Relaxed structures: I4/mmm In(110) on P63/m Ti3Se4(11-20)

11 cells of In(110) on 2 of Ti3Se4(11-20), with [3-31] along [0001]; the film is strained by +4.5% and −4.0% in the plane and −0.6% along its normal. The learned potential PET-MAD placed the film on the substrate, for up to three pairs of terminations. DFT then relaxed up to 6 Å on each side of the interface, with the rest of the substrate held and the rest of the film rigid, and the same atoms of each slab alone.

The interface (In55Se48Ti36), relaxed in r2SCAN+rVV10:
139
Lattice="-7.136 0 0 -3.568 -17.0733 0 0 0 40.32" pbc="T T F"
Se -8.03 -14.287 7.357
Se -4.462 -14.287 7.357
Ti -9.813 -15.831 8.462
Ti -6.245 -15.831 8.462
Se -4.46 -0.596 8.496
Se -0.892 -0.596 8.496
Se -8.03 -5.116 8.674
Se -4.462 -5.116 8.674
Ti -9.814 -13.008 8.868
Ti -6.246 -13.008 8.868
Se -8.031 -11.25 9.375
Se -4.463 -11.25 9.375
Ti -4.463 -2.854 9.583
Ti -0.895 -2.854 9.583
Ti -6.245 -5.293 10.489
Ti -2.677 -5.293 10.489
Se -6.246 -8.036 10.633
Se -2.678 -8.036 10.633
Se -9.816 -14.741 10.676
Se -6.248 -14.741 10.676
Ti -8.029 -12.975 11.284
Ti -4.461 -12.975 11.284
Se -6.246 -2.795 11.25
Se -2.678 -2.795 11.25
Ti -8.028 -9.611 11.579
Ti -4.46 -9.611 11.579
Se -6.245 -11.373 12.347
Se -2.677 -11.373 12.347
Se -8.03 -5.659 12.358
Se -4.462 -5.659 12.358
Ti -6.244 -7.417 13.125
Ti -2.676 -7.417 13.125
Ti -6.244 -4.173 13.486
Ti -2.676 -4.173 13.486
Se -8.028 -14.078 13.615
Se -4.46 -14.078 13.615
Se -8.028 -8.955 14.081
Se -4.46 -8.955 14.081
Ti -8.028 -11.591 14.242
Ti -4.46 -11.591 14.242
Se -4.46 -2.577 14.34
Se -0.892 -2.577 14.34
Se -6.244 -5.96 15.327
Se -2.676 -5.96 15.327
Ti -9.812 -14.019 15.425
Ti -6.244 -14.019 15.425
Se -9.812 -16.655 15.586
Se -6.244 -16.655 15.586
Se -6.244 -11.532 16.052
Se -2.676 -11.532 16.052
Ti -8.028 -4.363 16.181
Ti -4.46 -4.363 16.181
Ti -4.46 -1.118 16.544
Ti -0.89 -1.12 16.543
Se -8.029 -14.222 17.295
Se -4.457 -14.231 17.293
Se -6.24 -2.844 17.275
Se -2.674 -2.844 17.281
Ti -9.804 -15.927 18.049
Ti -6.248 -15.924 18.044
Ti -6.229 -12.724 18.372
Ti -2.686 -12.716 18.379
Se -7.955 -5.563 18.573
Se -4.492 -5.555 18.591
Se -4.452 -0.418 19.014
Se -0.893 -0.414 19.009
Se -8.018 -11.06 19.137
Ti -0.879 -3.067 19.147
Se -4.466 -11.06 19.176
Ti -4.454 -3.058 19.157
Se -9.793 -14.412 20.268
Se -6.276 -14.413 20.27
Ti -2.638 -5.526 20.271
Ti -6.237 -5.394 20.431
Se -2.672 -8.113 20.575
Se -6.239 -8.005 20.785
Se -6.248 -2.911 20.938
Se -2.659 -3.114 20.952
Ti -8.019 -12.698 21.061
Ti -4.467 -12.718 21.08
Ti -8.001 -9.729 21.262
Ti -4.474 -9.72 21.309
Se -2.67 -11.3 22.335
Se -6.235 -11.345 22.364
In -4.578 -15.422 22.627
In -8.188 -6.202 22.649
In -4.215 -5.888 22.61
In -6.995 -17.065 23.295
In -6.416 -0.671 23.365
In -8.391 -14.375 23.541
In -6.281 -3.9 23.665
In -3.264 -2.905 23.768
In -7.99 -8.909 24.036
In -4.331 -8.423 24.069
In -4.418 -13.26 24.676
In -2.856 -10.957 25.59
In -6.791 -6.644 25.676
In -7.424 -12.563 25.823
In -1.314 -4.063 25.839
In -1.417 -1.078 25.754
In -6.227 -15.424 25.904
In -4.132 -5.286 25.854
In -5.933 -9.98 25.986
In -9.7 -15.62 26.094
In -5.246 -1.884 26.072
In -2.434 -7.897 26.352
In -7.477 -16.339 28.507
In -4.557 -14.786 28.507
In -8.774 -13.234 28.507
In -5.855 -11.682 28.507
In -2.936 -10.13 28.507
In -7.152 -8.578 28.507
In -4.233 -7.026 28.507
In -1.314 -5.474 28.507
In -5.53 -3.922 28.507
In -2.611 -2.369 28.507
In -6.828 -0.817 28.507
In -9.584 -15.569 30.812
In -6.665 -14.017 30.812
In -3.745 -12.465 30.812
In -7.962 -10.913 30.812
In -5.043 -9.361 30.812
In -2.123 -7.809 30.812
In -6.34 -6.257 30.812
In -3.421 -4.705 30.812
In -7.638 -3.153 30.812
In -4.718 -1.6 30.812
In -1.799 -0.048 30.812
In -7.474 -16.339 33.157
In -4.555 -14.787 33.157
In -8.772 -13.235 33.157
In -5.852 -11.683 33.157
In -2.933 -10.13 33.157
In -7.15 -8.578 33.157
In -4.231 -7.026 33.157
In -1.311 -5.474 33.157
In -5.528 -3.922 33.157
In -2.609 -2.37 33.157
In -6.826 -0.818 33.157

The strained slab of I4/mmm In(110) alone (In55), relaxed in r2SCAN+rVV10:
55
Lattice="-7.136 0 0 -3.568 -17.0733 0 0 0 22.4" pbc="T T F"
In -7.907 -16.521 6.476
In -4.988 -14.969 6.476
In -9.204 -13.417 6.476
In -6.285 -11.865 6.476
In -3.366 -10.313 6.476
In -7.583 -8.761 6.476
In -4.663 -7.208 6.476
In -1.744 -5.656 6.476
In -5.961 -4.104 6.476
In -3.042 -2.552 6.476
In -7.258 -1 6.476
In -10.016 -15.747 8.846
In -7.097 -14.195 8.846
In -4.178 -12.643 8.846
In -8.394 -11.091 8.846
In -5.475 -9.539 8.846
In -2.556 -7.986 8.846
In -6.773 -6.434 8.846
In -3.853 -4.882 8.846
In -0.934 -3.33 8.846
In -5.151 -1.778 8.846
In -2.232 -0.226 8.846
In -7.908 -16.522 11.2
In -4.988 -14.97 11.2
In -9.205 -13.418 11.2
In -6.286 -11.866 11.2
In -3.366 -10.314 11.2
In -7.583 -8.761 11.2
In -4.664 -7.209 11.2
In -1.745 -5.657 11.2
In -5.961 -4.105 11.2
In -3.042 -2.553 11.2
In -7.259 -1.001 11.2
In -10.015 -15.753 13.505
In -7.095 -14.201 13.505
In -4.176 -12.649 13.505
In -8.393 -11.097 13.505
In -5.474 -9.544 13.505
In -2.554 -7.992 13.505
In -6.771 -6.44 13.505
In -3.852 -4.888 13.505
In -0.932 -3.336 13.505
In -5.149 -1.784 13.505
In -2.23 -0.232 13.505
In -7.905 -16.523 15.85
In -4.986 -14.97 15.85
In -9.203 -13.418 15.85
In -6.283 -11.866 15.85
In -3.364 -10.314 15.85
In -7.581 -8.762 15.85
In -4.661 -7.21 15.85
In -1.742 -5.658 15.85
In -5.959 -4.106 15.85
In -3.04 -2.553 15.85
In -7.256 -1.001 15.85
